Relaxed structures: amorphous SiO2/HfO2 with an oxide layer of 50% B and 50% Ba

Each slab has the added oxide between SiO2 below and HfO2 above. Learned potentials melted, quenched and relaxed it. DFT then relaxed only its middle, for up to 12 steps.

A slab (B4Ba4Hf24O106Si24), relaxed in r2SCAN:
162
Lattice="10.5 0 0 0 10.5 0 0 0 29" pbc="T T F"
O 4.412 6.795 5.179
O 7.144 5.593 5.28
O 6.762 8.245 5.318
O 9.366 8.758 5.327
O 7.743 0.365 5.513
O 1.712 7.989 5.509
O 1.966 5.513 5.715
Si 6.051 6.814 5.694
O 9.973 4.476 5.761
Si 2.872 6.86 5.899
Si 7.913 9.271 5.907
O 7.751 3.126 6.058
Si 8.308 4.665 6.084
Si 0.274 8.526 6.147
O 5.55 1.588 6.188
Si 7.18 1.645 6.388
Si 0.908 4.649 6.621
O 0.64 10.018 6.638
O 3.124 0.401 6.739
O 1.903 3.441 7.144
Si 4.538 0.977 7.306
O 5.881 6.712 7.306
O 10.245 7.582 7.346
O 8.402 5.485 7.481
O 3.268 7.054 7.477
Si 1.796 0.036 7.609
O 7.734 9.245 7.556
O 4.245 4.676 7.681
O 7.498 1.3 7.966
O 0.429 5.288 8.053
Si 4.544 6.226 8.064
Si 9.655 6.299 8.132
Si 3.195 3.532 8.156
O 5.365 10.351 8.157
O 4.045 2.17 8.264
O 1.057 1.199 8.504
Si 6.973 10.341 8.515
O 2.264 9.379 8.655
O 2.442 3.368 9.61
O 4.576 6.376 9.635
O 9.124 6.646 9.629
Si 1.672 1.934 9.844
O 7.213 10.319 10.098
Si 2.546 9.627 10.253
O 6.842 5.327 10.402
O 2.61 0.76 10.529
O 9.249 4.315 10.672
Si 8.4 5.68 10.736
O 0.433 2.257 10.786
O 3.901 8.957 10.834
Si 5.385 5.81 10.907
O 9.589 10.16 11.047
O 1.37 8.996 11.15
Si 8.16 0.36 11.322
O 8.408 1.975 11.385
Si 9.672 2.976 11.439
O 4.462 4.698 11.608
O 5.533 7.071 11.886
Si 0.141 9.482 12.068
O 8.383 6.28 12.224
Si 4.567 8.318 12.178
O 2.508 3.273 12.795
O 9.988 8.209 12.781
O 7.588 10.495 12.753
O 10.204 3.407 12.938
O 5.463 9.446 12.857
Si 3.958 4.087 13.022
O 0.613 0.048 13.203
O 3.373 7.817 13.18
Si 8.725 7.39 13.361
B 6.785 9.584 13.519
O 5.055 3.104 13.609
Si 1.164 3.458 13.702
O 7.462 8.313 13.739
Ba 3.935 0.839 13.846
O 3.627 5.193 14.179
O 1.228 4.877 14.489
B 3.071 7.903 14.505
O 9.218 6.606 14.702
O 1.016 2.28 14.816
O 6.441 10.268 14.806
Hf 0.271 0.389 15.13
B 2.472 5.44 15.075
O 3.317 9.049 15.221
O 2.415 6.939 15.265
O 0.423 8.878 15.487
O 9.023 0.9 15.842
Ba 9.446 3.828 15.983
Ba 5.286 4.079 16.011
O 4.105 1.889 16.177
O 2.71 4.851 16.38
Hf 7.276 0.013 16.479
Hf 9.666 7.368 16.491
O 1.758 0.339 16.658
O 8.178 8.739 16.784
Hf 2.008 8.902 16.789
O 8.151 6.187 17.197
O 0.289 5.789 17.427
O 6.707 1.737 17.462
Hf 3.014 1.789 17.677
O 1.108 2.715 17.817
O 5.89 9.305 17.808
O 5.587 5.954 17.871
O 0.256 8.618 17.897
Hf 6.928 7.56 18.099
Hf 1.805 4.683 18.156
O 3.684 3.709 18.61
O 2.949 8.394 18.644
O 8.861 3.064 18.734
O 3.705 0.454 18.883
O 8.873 0.585 19.277
Hf 7.205 2.008 19.291
O 2.843 6.139 19.265
B 2.269 7.41 19.348
O 8.43 7.994 19.409
Hf 10.482 2.135 19.479
Hf 4.808 5.278 19.486
Hf 4.835 9.51 19.514
Ba 8.972 5.426 19.575
Hf 9.922 9.325 19.562
O 6.326 3.9 19.95
O 5.757 7.453 19.921
O 0.858 0.385 19.993
O 0.828 3.95 20.003
O 1.117 7.605 20.039
O 6.21 0.388 20.073
O 4.888 2.195 21.69
O 10.142 2.193 21.666
O 4.887 5.694 21.689
O 10.14 5.692 21.666
O 4.886 9.193 21.69
O 10.14 9.192 21.666
O 2.17 2.186 21.875
O 7.415 2.196 21.874
O 2.168 5.688 21.873
O 7.414 5.693 21.874
O 2.169 9.189 21.876
O 7.412 9.194 21.876
Hf 1.055 0.438 22.154
Hf 6.299 0.445 22.171
Hf 1.055 3.938 22.151
Hf 6.299 3.943 22.172
Hf 1.054 7.439 22.151
Hf 6.299 7.442 22.172
Hf 3.635 2.187 23.273
Hf 8.892 2.193 23.254
Hf 3.634 5.688 23.271
Hf 8.892 5.692 23.254
Hf 3.635 9.187 23.273
Hf 8.891 9.192 23.254
O 4.93 0.441 23.646
O 10.182 0.442 23.622
O 4.93 3.941 23.647
O 10.185 3.939 23.622
O 4.93 7.439 23.646
O 10.184 7.443 23.621
O 2.486 0.437 23.694
O 7.743 0.446 23.689
O 2.487 3.938 23.689
O 7.745 3.944 23.69
O 2.487 7.437 23.689
O 7.745 7.442 23.688

A slab (B4Ba4Hf24O106Si24), relaxed in r2SCAN:
162
Lattice="10.5 0 0 0 10.5 0 0 0 29" pbc="T T F"
O 4.008 6.889 5.187
O 0.987 2.714 5.325
O 1.86 5.415 5.314
O 1.375 8.033 5.371
O 0.278 0.039 5.518
O 5.607 4.732 5.558
O 6.736 7.254 5.572
O 9.162 8.438 5.725
Si 2.464 6.873 5.784
O 5.872 1.86 5.908
Si 0.933 4.253 5.947
Si 5.41 6.345 5.881
Si 0.179 8.973 6.024
O 9.908 4.815 6.052
Si 1.073 1.298 6.177
O 6.916 9.828 6.171
O 2.594 0.757 6.398
Si 6.163 3.413 6.375
O 7.766 3.491 6.393
Si 7.649 8.38 6.363
Si 6.219 0.589 6.905
Si 8.824 4.387 7.193
O 2.664 7.051 7.404
O 1.383 4.031 7.476
O 5.21 6.527 7.48
O 4.829 0.07 7.601
O 0.377 8.959 7.623
O 0.527 1.597 7.707
Si 3.307 0.58 7.853
O 5.564 3.476 7.875
O 8.032 5.595 7.873
O 7.292 1.156 8.018
O 7.77 8.082 7.973
Si 3.836 6.4 8.331
O 9.531 3.603 8.433
O 3.392 2.081 8.476
Si 0.557 3.048 8.455
O 3.46 4.846 8.454
Si 4.21 3.451 8.739
O 2.446 10.055 8.815
Si 7.92 6.805 8.925
Si 1.15 9.132 9.046
Si 7.539 0.568 9.513
O 1.289 7.573 9.573
O 8.79 10.099 9.591
O 4.085 7.183 9.711
O 9.281 6.652 9.755
O 1.078 3.132 9.979
O 6.662 6.591 9.971
O 6.245 10.195 10.048
O 4.7 3.489 10.276
O 0.485 9.892 10.277
Si 0.182 6.916 10.558
O 7.774 1.691 10.725
Si 5.264 6.951 10.785
Si 9.542 9.477 11.008
O 0.674 5.499 11.115
Si 1.168 3.976 11.389
Ba 7.383 4.266 11.448
O 8.009 8.646 11.393
Si 6.604 9.424 11.44
O 4.892 5.669 11.684
O 10.284 8.026 11.66
O 5.46 8.282 11.718
Si 4.306 4.085 11.765
O 2.7 4.069 11.884
O 9.412 0.132 12.183
Si 8.122 1.089 12.275
O 0.312 3.243 12.529
O 6.806 0.1 12.584
O 5.173 3.334 12.825
O 8.41 2.383 13.164
O 8.954 4.946 13.197
Si 9.587 3.545 13.621
Ba 9.061 7.568 14.036
O 2.781 10.148 14.597
O 6.7 6.701 14.672
O 0.336 9.537 14.72
B 1.547 9.83 14.673
Ba 5.151 8.772 14.906
Ba 3.887 2.101 15.044
O 10.014 3.32 15.134
O 4.156 4.612 15.214
O 6.011 0.582 15.444
O 2.016 5.668 15.463
B 3.375 5.652 15.644
Hf 6.055 5.262 15.758
O 7.207 3.671 15.856
O 10.349 6.666 15.898
O 4.102 6.737 16.087
B 0.966 6.021 16.283
B 6.648 1.042 16.524
O 8.039 1.162 16.704
Hf 8.887 3.196 16.843
O 8.338 8.649 17.519
O 5.838 1.409 17.623
O 2.933 1.521 17.553
O 10.427 1.727 17.589
O 0.957 5.738 17.628
O 8.782 5.14 17.655
O 6.095 5.732 17.671
O 5.574 8.847 17.686
O 0.321 8.832 17.776
O 3.09 8.82 17.79
Hf 9.452 10.395 17.917
Hf 9.634 7.025 17.975
Hf 4.135 0.002 18.236
Hf 4.277 7.03 18.215
O 3.483 5.158 18.261
O 8.145 3.113 18.807
Hf 1.456 1.68 18.955
Hf 6.951 8.691 19.148
Hf 7.253 5.072 19.175
O 7.987 0.046 19.261
Hf 1.645 8.809 19.298
Hf 6.806 1.786 19.425
Hf 1.928 5.364 19.38
O 8.068 6.95 19.353
O 0.201 0.078 19.604
O 2.673 0.076 19.61
O 1.071 3.514 19.637
O 2.803 7.179 19.635
O 5.496 0.044 19.743
O 5.856 3.564 19.748
O 0.302 7.02 19.686
O 5.575 7.163 19.738
O 3.884 1.79 21.339
O 9.135 1.794 21.328
O 3.884 5.29 21.339
O 9.138 5.296 21.325
O 3.88 8.797 21.34
O 9.134 8.804 21.325
O 1.166 1.795 21.531
O 6.412 1.792 21.533
O 1.167 5.292 21.527
O 6.412 5.295 21.526
O 1.163 8.796 21.532
O 6.41 8.795 21.526
Hf 0.05 0.046 21.813
Hf 5.296 0.043 21.823
Hf 0.052 3.542 21.81
Hf 5.299 3.543 21.82
Hf 0.053 7.044 21.808
Hf 5.298 7.044 21.82
Hf 2.636 1.791 22.925
Hf 7.89 1.792 22.916
Hf 2.635 5.289 22.923
Hf 7.888 5.295 22.91
Hf 2.634 8.793 22.926
Hf 7.887 8.795 22.912
O 1.488 0.044 23.346
O 3.932 0.042 23.301
O 6.742 0.041 23.345
O 9.183 0.046 23.288
O 1.488 3.544 23.346
O 3.932 3.539 23.296
O 6.743 3.547 23.341
O 9.183 3.545 23.281
O 1.49 7.041 23.341
O 3.933 7.042 23.296
O 6.744 7.045 23.339
O 9.185 7.047 23.278

A slab (B4Ba4Hf24O106Si24), relaxed in r2SCAN:
162
Lattice="10.5 0 0 0 10.5 0 0 0 29" pbc="T T F"
O 7.545 0.778 5.184
O 10.329 0.141 5.301
O 1.851 8.677 5.412
O 4.796 1.503 5.528
O 2.401 5.958 5.63
O 2.276 0.732 5.678
O 6.737 3.185 5.696
Si 8.825 0.057 5.913
Si 6.364 1.635 5.941
O 4.416 7.71 5.913
O 8.548 8.969 5.908
Si 1.202 10.078 6.006
O 6.147 5.694 6.108
Si 2.773 7.508 6.066
O 2.776 3.269 6.188
Si 3.366 1.736 6.295
O 0.393 4.509 6.644
Si 2.027 4.667 6.598
Si 6.69 4.343 6.809
O 9.346 6.672 6.849
Si 5.548 6.995 6.87
Si 8.456 7.984 7.174
O 8.913 0.657 7.445
O 8.212 4.478 7.352
O 6.854 7.806 7.382
O 6.475 1.238 7.524
Si 9.656 5.201 7.46
O 0.888 9.844 7.596
O 2.497 7.604 7.665
O 3.584 1.217 7.811
O 5.593 3.934 7.951
O 2.55 5.073 8.086
O 4.798 6.534 8.23
Si 7.773 1.135 8.507
O 9.142 8.653 8.478
Si 3.217 6.475 8.576
Si 0.05 9.358 8.898
O 10.115 5.268 9.007
Si 3.939 0.663 9.307
O 8.162 2.514 9.289
Si 5.204 3.523 9.514
O 4.575 9.604 9.45
O 7.682 0.128 9.824
O 10.272 0.129 9.829
O 4.935 1.899 9.79
O 0.787 8.225 9.762
O 3.868 4.23 10.138
O 3.261 7.151 10.063
O 2.577 0.505 10.256
O 6.449 4.146 10.347
Si 4.28 8.358 10.536
Si 10.323 5.176 10.61
Si 7.812 3.335 10.679
O 1.327 4.641 10.792
Si 8.982 10.427 10.809
O 9.11 4.224 11.114
Si 0.084 8.146 11.223
O 5.537 7.614 11.301
Si 2.79 4.261 11.361
O 9.113 8.867 11.35
O 10.324 6.579 11.492
O 3.547 9.169 11.724
Si 2.303 10.192 11.675
O 7.326 2.416 11.918
O 9.371 0.922 12.021
O 2.489 2.826 12.057
O 1.021 9.222 12.067
O 3.342 5.257 12.478
B 5.531 6.931 12.582
B 3.335 1.911 12.712
O 2.554 0.695 12.919
Si 8.147 1.466 13.021
O 6.453 6.122 13.12
O 4.596 2.061 13.157
O 4.609 7.407 13.166
O 7.367 0.103 13.356
Si 3.444 6.347 13.706
O 1.929 7.032 13.917
Ba 5.007 9.949 13.996
O 8.628 2.406 14.193
Ba 6.201 3.886 14.165
Ba 9.293 9.353 14.614
Ba 0.928 2.714 14.769
B 0.961 6.567 14.752
O 0.61 5.274 14.937
O 3.813 5.61 15.093
O 0.242 7.42 15.515
O 0.266 0.452 15.739
O 3.743 0.919 15.736
O 6.114 1.43 15.884
B 4.837 1.46 16.326
Hf 10.207 5.781 16.845
O 2.717 3.678 16.862
O 8.383 7.154 16.976
O 0.127 3.664 17.114
O 8.407 4.613 17.055
Hf 3.585 5.471 17.131
O 5.467 4.349 17.169
O 5.24 6.89 17.181
O 5.215 9.591 17.212
O 8.621 9.93 17.269
O 1.754 9.149 17.359
O 1.684 6.119 17.504
Hf 3.246 10.459 17.534
Hf 0.137 0.229 17.65
Hf 6.866 0.361 17.6
O 4.688 1.617 17.749
Hf 6.931 5.856 17.663
O 1.91 1.297 18.144
O 7.144 2.068 18.53
Hf 1.599 3.3 18.473
O 9.929 1.714 18.68
Hf 8.903 3.357 18.654
O 10.217 6.966 18.672
Hf 8.666 8.289 18.731
Hf 5.37 3.226 18.808
Hf 1.578 7.769 18.845
Hf 5.154 8.197 18.795
O 3.482 7.022 18.932
O 3.536 4.239 19.188
O 6.956 7.169 19.162
O 10.45 9.401 19.242
O 6.891 9.68 19.239
O 6.986 4.475 19.277
O 3.611 9.645 19.3
O 10.49 4.407 19.367
O 1.72 3.171 20.919
O 5.221 3.171 20.916
O 8.724 3.173 20.914
O 1.713 8.422 20.911
O 5.222 8.421 20.911
O 8.732 8.423 20.911
O 1.72 0.449 21.105
O 5.222 0.446 21.107
O 8.723 0.449 21.102
O 1.719 5.697 21.107
O 5.22 5.696 21.108
O 8.721 5.699 21.103
Hf 3.468 4.581 21.401
Hf 6.971 4.582 21.398
Hf 10.469 4.58 21.399
Hf 3.469 9.835 21.394
Hf 6.974 9.834 21.393
Hf 10.472 9.83 21.396
Hf 1.72 1.915 22.501
Hf 5.222 1.918 22.498
Hf 8.723 1.916 22.496
Hf 1.718 7.169 22.495
Hf 5.221 7.168 22.495
Hf 8.723 7.168 22.494
O 3.471 0.769 22.922
O 6.972 0.769 22.921
O 10.471 0.765 22.924
O 3.471 3.211 22.874
O 6.973 3.21 22.869
O 10.467 3.208 22.872
O 3.469 6.022 22.923
O 6.971 6.02 22.921
O 10.468 6.017 22.923
O 3.467 8.461 22.863
O 6.974 8.461 22.863
O 10.472 8.46 22.874

A slab (B4Ba4Hf24O106Si24), relaxed in r2SCAN:
162
Lattice="10.5 0 0 0 10.5 0 0 0 29" pbc="T T F"
O 3.939 5.173 5.199
O 6.318 6.711 5.176
O 1.421 1.264 5.43
O 8.316 8.392 5.354
O 9.181 1.003 5.496
O 1.202 4.577 5.494
O 3.978 0.631 5.631
O 0.269 9.429 5.63
O 8.992 4.563 5.692
O 10.44 6.802 5.702
O 5.67 9.144 5.662
O 6.534 1.057 5.855
Si 5.37 5.598 5.867
Si 6.825 8.054 5.937
Si 0.126 0.5 6.013
O 6.305 4.277 6.024
Si 2.709 4.539 6.087
Si 9.786 8.22 6.061
Si 10.389 5.257 6.175
Si 5.329 0.082 6.305
Si 2.78 1.459 6.299
O 3.137 3.019 6.384
Si 7.97 1.132 6.577
Si 7.769 4.099 6.682
O 8.038 2.604 7.213
O 4.993 6.322 7.268
O 2.613 5.385 7.471
O 0.086 0.824 7.626
O 7.034 8.044 7.566
O 9.595 8.329 7.676
O 8.042 10.459 7.689
O 2.591 0.856 7.8
O 10.423 5.112 7.809
O 5.168 0.045 7.928
O 7.86 4.992 8.032
Si 3.793 6.082 8.311
Si 8.206 8.943 8.255
Si 1.27 0.757 8.727
Si 9.235 4.966 8.901
O 3.334 7.445 9.064
O 4.426 5.094 9.42
Si 5.166 0.335 9.54
O 1.298 9.855 9.529
O 1.206 1.977 9.769
O 9.328 3.607 9.799
O 8.117 8.643 9.825
O 9.218 6.15 9.992
O 6.652 0.696 10.068
O 4.324 1.662 10.059
O 4.631 9.454 10.245
Si 3.763 8.103 10.498
O 9.273 0.195 10.574
Si 5.149 5.447 10.818
O 6.737 5.702 10.81
Si 7.866 0.726 11.127
Si 1.22 9.526 11.109
Si 8.233 6.107 11.291
O 4.515 6.887 11.321
Si 8.796 9.003 11.298
Si 1.326 1.975 11.374
Si 9.193 3.363 11.39
O 2.479 8.528 11.412
Si 4.287 2.499 11.487
O 4.91 4.051 11.627
O 8.018 2.262 11.715
O 10.413 8.754 11.661
O 2.678 2.746 11.817
O 1.452 0.436 11.928
O 0.086 2.81 12.004
O 8.728 4.749 12.139
O 8.315 7.506 12.061
O 7.716 9.968 12.205
O 4.957 1.725 12.686
Ba 6.705 3.093 14.004
Ba 3.146 1.966 14.599
O 0.624 1.217 14.736
Ba 6.448 8.699 14.96
O 6.659 0.863 15.131
Ba 1.35 9.057 15.117
B 10.211 1.959 15.18
O 6.304 5.523 15.169
O 9.375 2.894 15.456
O 4.442 4.007 15.552
B 4.901 5.309 15.605
O 3.527 10.222 15.563
O 4.212 6.484 15.697
O 8.312 6.625 15.793
O 8.779 10.474 15.779
B 7.698 0.81 15.947
B 7.433 5.616 15.976
O 7.631 4.712 17.011
O 7.754 1.509 17.216
O 2.573 1.826 17.281
O 2.579 8.478 17.346
O 10.421 8.608 17.391
O 5.167 8.659 17.417
O 5.05 1.627 17.502
O 2.594 5.112 17.467
O 10.209 5.121 17.53
O 7.882 8.648 17.525
Hf 3.838 10.371 17.51
O 10.318 1.571 17.58
Hf 9.171 3.319 17.684
O 5.135 5.15 17.666
Hf 3.83 6.856 17.75
Hf 9.146 6.965 17.712
Hf 3.835 3.428 17.791
Hf 9.117 10.306 17.868
Hf 1.322 1.648 18.957
Hf 6.42 1.565 18.973
Hf 6.536 5.01 19.028
Hf 1.24 5.121 18.978
O 7.668 6.687 19.026
Hf 1.311 8.59 18.989
Hf 6.449 8.627 18.994
O 2.406 10.386 19.006
O 7.699 3.287 19.092
O 2.428 3.379 19.29
O 2.404 6.853 19.278
O 7.661 10.431 19.259
O 10.392 3.366 19.394
O 5.145 6.945 19.44
O 10.384 6.919 19.411
O 5.146 10.334 19.41
O 5.149 3.329 19.453
O 10.427 10.281 19.456
O 1.045 1.6 21.107
O 6.295 1.6 21.109
O 1.046 5.109 21.105
O 6.296 5.105 21.109
O 1.047 8.607 21.106
O 6.296 8.606 21.109
O 3.768 1.61 21.302
O 9.018 1.611 21.302
O 3.768 5.109 21.303
O 9.017 5.109 21.301
O 3.768 8.608 21.302
O 9.02 8.608 21.302
Hf 4.883 3.36 21.595
Hf 10.131 3.361 21.592
Hf 4.883 6.86 21.592
Hf 10.134 6.859 21.59
Hf 4.884 10.359 21.592
Hf 10.134 10.359 21.59
Hf 2.298 1.606 22.691
Hf 7.548 1.607 22.693
Hf 2.297 5.108 22.691
Hf 7.548 5.108 22.693
Hf 2.297 8.608 22.691
Hf 7.55 8.607 22.692
O 1.005 3.36 23.061
O 3.445 3.358 23.119
O 6.255 3.358 23.067
O 8.696 3.36 23.119
O 1.004 6.861 23.063
O 3.445 6.858 23.116
O 6.255 6.862 23.065
O 8.697 6.857 23.117
O 1.004 10.359 23.063
O 3.445 10.358 23.116
O 6.255 10.36 23.065
O 8.696 10.358 23.115

A slab (B4Ba4Hf24O106Si24), relaxed in r2SCAN:
162
Lattice="10.5 0 0 0 10.5 0 0 0 29" pbc="T T F"
O 1.486 5.811 5.108
O 1.448 0.438 5.402
O 2.027 2.975 5.364
O 0.643 8.482 5.465
O 9.312 0.175 5.783
O 3.98 1.221 5.779
Si 1.259 4.335 5.822
O 6.756 0.891 5.945
O 10.128 4.132 5.861
Si 1.515 7.2 6.017
O 5.111 9.277 6.026
Si 0.287 9.986 6.024
Si 2.407 1.551 6.098
O 3.102 7.544 6.231
Si 5.26 0.381 6.35
Si 8.188 0.898 6.757
Si 4.492 8.036 6.909
O 7.865 5.227 7.038
O 8.543 2.497 7.084
Si 9.067 4.085 7.116
O 5.612 6.841 7.105
O 1.867 4.511 7.325
O 0.76 6.857 7.423
O 0.387 9.993 7.647
O 2.063 1.444 7.728
Si 6.961 6.324 7.903
O 5.217 0.581 7.951
O 8.077 10.421 8.102
Si 0.943 5.465 8.245
O 7.754 7.709 8.336
O 10.018 4.666 8.367
O 4.125 8.691 8.366
Si 0.948 0.635 8.648
Si 7.8 9.16 9.063
Si 4.861 9.972 9.059
O 6.541 5.535 9.266
O 10.365 1.594 9.451
O 1.564 5.946 9.633
O 6.318 9.43 9.661
O 1.354 10.054 9.805
O 9.101 9.199 10.072
O 4.073 0.014 10.326
Si 0.103 9.448 10.666
Si 6.796 5.275 10.874
Si 9.78 1.574 11
O 8.207 4.403 11.001
Si 1.168 6.533 11.078
O 8.19 1.353 11.193
O 0.545 8.024 11.244
O 5.601 4.248 11.427
O 10.439 0.226 11.725
O 3.89 2.138 11.704
O 0.052 5.539 11.65
O 6.926 6.599 11.722
Si 4.319 0.56 11.833
O 10.219 2.912 11.813
O 2.55 6.59 11.907
Si 9.454 4.39 12.033
O 5.909 0.565 12.234
Si 4.488 3.508 12.328
O 3.139 4.375 12.54
Si 7.373 1.114 12.59
B 2.714 5.62 12.88
O 3.502 10.301 12.954
O 7.384 2.529 13.402
O 9.113 4.744 13.548
O 8.032 10.413 13.513
Ba 8.278 7.26 13.591
Ba 1.648 1.389 13.835
O 5.006 3.119 13.834
O 2.274 5.896 14.135
Si 6.487 3.469 14.426
O 6.335 5.142 14.471
O 9.662 1.421 14.932
Si 8.678 0.183 15.047
B 2.832 6.505 15.239
Ba 4.791 9.64 15.204
O 4.239 6.636 15.325
O 9.65 9.338 15.399
O 3.602 1.344 15.554
Si 5.682 5.988 15.726
Ba 9.748 3.741 15.768
O 7.05 3.233 15.901
O 6.72 7.231 15.907
O 7.369 0.125 16.002
O 2.018 7.108 16.104
O 1.271 10.321 16.068
O 2.184 3.243 16.171
B 0.24 9.466 16.261
B 3.039 2.193 16.391
O 5.638 5.269 17.201
O 0.296 8.83 17.519
O 3.116 1.876 17.824
O 0.468 5.312 17.772
O 8.169 5.418 17.825
O 5.714 9.033 17.758
O 5.801 1.843 17.86
O 0.601 1.958 17.944
O 8.356 1.979 17.883
O 8.227 8.886 17.938
Hf 6.965 3.571 17.977
O 2.995 5.4 17.984
Hf 7.041 7.285 18.005
O 2.924 8.941 17.966
Hf 1.709 0.174 18.141
Hf 7.038 0.197 18.093
Hf 1.779 7.092 18.1
Hf 1.722 3.714 18.253
O 5.536 7.077 19.349
Hf 4.479 1.874 19.413
Hf 9.658 1.928 19.405
O 5.53 3.759 19.443
Hf 4.367 5.418 19.403
Hf 9.567 5.401 19.351
Hf 4.392 8.933 19.358
Hf 9.596 8.858 19.39
O 0.289 0.033 19.529
O 0.266 7.18 19.503
O 5.556 0.14 19.67
O 0.249 3.707 19.701
O 3.023 0.236 19.8
O 8.269 0.187 19.806
O 3.022 3.599 19.847
O 8.219 3.675 19.784
O 8.235 7.146 19.815
O 3.029 7.166 19.838
O 4.147 1.911 21.501
O 9.393 1.921 21.489
O 4.151 5.414 21.499
O 9.395 5.418 21.493
O 4.151 8.906 21.504
O 9.398 8.915 21.494
O 1.62 1.906 21.685
O 6.866 1.921 21.693
O 1.62 5.406 21.687
O 6.868 5.423 21.698
O 1.624 8.905 21.692
O 6.869 8.918 21.696
Hf 2.736 0.157 21.983
Hf 7.981 0.17 21.976
Hf 2.736 3.658 21.979
Hf 7.982 3.671 21.978
Hf 2.738 7.154 21.982
Hf 7.984 7.17 21.982
Hf 0.146 1.909 23.073
Hf 5.398 1.916 23.087
Hf 0.148 5.406 23.076
Hf 5.397 5.416 23.089
Hf 0.149 8.907 23.078
Hf 5.399 8.914 23.091
O 9.351 0.17 23.447
O 9.354 3.666 23.449
O 1.291 0.156 23.501
O 4.1 0.163 23.462
O 6.543 0.167 23.506
O 1.296 3.655 23.5
O 4.104 3.666 23.456
O 6.546 3.667 23.509
O 1.293 7.154 23.501
O 4.101 7.158 23.464
O 6.546 7.17 23.515
O 9.352 7.164 23.455

A slab (B4Ba4Hf24O106Si24), relaxed in r2SCAN:
162
Lattice="10.5 0 0 0 10.5 0 0 0 29" pbc="T T F"
O 1.109 0.936 5.145
O 3.78 10.468 5.067
O 6.567 9.819 5.325
O 9.047 0.356 5.356
O 8.426 7.992 5.484
Si 2.573 0.771 5.826
Si 8.095 9.594 5.857
Si 10.237 1.318 5.98
O 10.096 2.97 5.99
O 6.473 6.124 5.982
Si 5.128 10.182 5.991
O 3.135 2.263 6.165
O 8.878 5.301 6.229
Si 7.968 6.648 6.339
O 5.051 3.951 6.51
O 5.435 1.147 6.673
O 4.681 8.892 6.876
Si 4.541 2.48 6.961
Si 9.962 4.317 6.953
Si 5.628 5.337 7.133
O 0.673 5.413 7.232
O 2.347 10.496 7.262
O 10.433 0.871 7.535
O 8.275 9.634 7.47
O 4.578 6.407 7.741
O 2.32 7.533 7.651
O 7.896 7.128 7.909
Si 3.906 7.888 7.89
Si 0.96 6.769 8.126
O 10.276 7.886 8.114
O 6.603 4.826 8.332
Si 1.273 0.52 8.366
O 9.624 3.639 8.399
Si 8.754 8.41 8.422
O 4.354 2.448 8.567
O 1.797 1.863 9.083
O 4.092 8.629 9.335
O 2.658 4.244 9.416
Si 3.082 2.706 9.504
O 1.022 9.964 9.537
O 1.233 6.447 9.677
Si 6.576 4.245 9.858
Si 9.544 3.666 10.035
O 8.6 8.651 10.007
O 6.191 2.649 10.156
O 8.107 4.354 10.398
Si 1.766 5.151 10.423
O 5.455 5.232 10.544
O 9.46 2.154 10.597
O 0.43 4.257 10.782
Si 4.197 9.099 10.887
O 5.098 0.055 11.002
O 3.643 2.253 10.968
Si 5.225 1.731 11.136
Si 1.156 9.81 11.149
Si 9.216 7.974 11.406
O 2.89 5.592 11.537
O 9.303 6.424 11.515
O 2.735 9.542 11.479
Si 4.508 5.983 11.641
O 4.643 7.644 11.616
O 0.214 8.624 11.622
O 0.635 0.667 11.917
Si 9.685 1.518 12.083
O 8.429 0.54 12.383
O 5.64 2.364 12.574
O 8.296 8.485 12.677
O 5.042 5.225 12.995
O 9.9 2.567 13.258
Si 7.968 9.873 13.426
Si 5.64 3.712 13.526
Ba 1.966 2.429 13.572
Ba 9.384 5.366 13.744
O 6.381 9.97 13.697
O 7.031 4.048 14.223
O 4.492 3.355 14.593
O 1.204 4.571 14.595
B 5.398 10.193 14.642
O 4.377 9.252 14.676
O 8.712 10.079 14.853
O 0.979 9.09 15.21
O 5.439 0.787 15.46
B 2.064 4.788 15.594
O 2.679 0.871 15.752
Ba 8.035 2.083 15.806
Hf 2.774 9.445 15.831
Ba 5.103 5.729 15.935
O 8.867 7.305 15.859
O 2.424 6.109 15.977
Hf 4.086 2.233 16.286
O 2.708 3.752 16.277
Hf 9.834 9.129 16.294
O 5.776 3.035 17.172
B 8.514 7.051 17.153
O 9.837 0.241 17.479
O 3.294 8.508 17.518
O 9.873 3.067 17.595
O 8.387 5.795 17.656
O 0.506 7.966 17.711
O 8.308 8.227 17.923
Hf 2.037 6.436 17.951
B 0.488 3.543 18.237
O 3.977 5.705 18.215
O 3.911 1.65 18.261
O 0.851 4.869 18.297
O 7.557 1.432 18.772
Hf 9.495 1.513 19.044
Hf 5.833 2.354 19.027
O 1.154 2.548 18.992
O 5.795 9.015 18.953
O 6.776 4.132 19.375
Hf 3.809 8.846 19.456
O 1.844 10.227 19.512
Hf 8.554 5.232 19.57
Hf 0.424 8.686 19.609
O 2.058 7.533 19.694
Hf 2.69 1.519 19.824
Hf 5.173 5.369 19.77
O 6.952 6.597 19.85
Hf 7.424 8.491 19.773
O 9.441 10.194 20.131
O 4.329 3.436 20.175
O 9.329 3.462 20.165
O 9.501 7.116 20.155
O 4.239 0.18 20.278
O 4.443 7.133 20.321
O 0.487 1.744 21.833
O 5.74 1.744 21.839
O 0.49 5.24 21.831
O 5.739 5.246 21.84
O 0.489 8.741 21.833
O 5.742 8.741 21.837
O 3.214 1.747 22.035
O 8.46 1.745 22.027
O 3.212 5.248 22.034
O 8.462 5.248 22.026
O 3.212 8.749 22.035
O 8.464 8.745 22.027
Hf 4.328 3.499 22.324
Hf 9.576 3.496 22.313
Hf 4.326 6.999 22.325
Hf 9.578 6.996 22.314
Hf 4.328 10.497 22.326
Hf 9.577 10.497 22.315
Hf 1.741 1.746 23.419
Hf 6.994 1.744 23.421
Hf 1.74 5.244 23.42
Hf 6.995 5.246 23.421
Hf 1.739 8.745 23.421
Hf 6.996 8.743 23.421
O 0.447 3.497 23.787
O 2.888 3.496 23.847
O 5.7 3.498 23.796
O 8.141 3.496 23.84
O 0.446 6.996 23.788
O 2.886 6.996 23.848
O 5.7 7.001 23.795
O 8.143 6.994 23.844
O 0.448 10.496 23.788
O 5.702 10.495 23.796
O 8.143 10.495 23.843
O 2.888 10.497 23.85
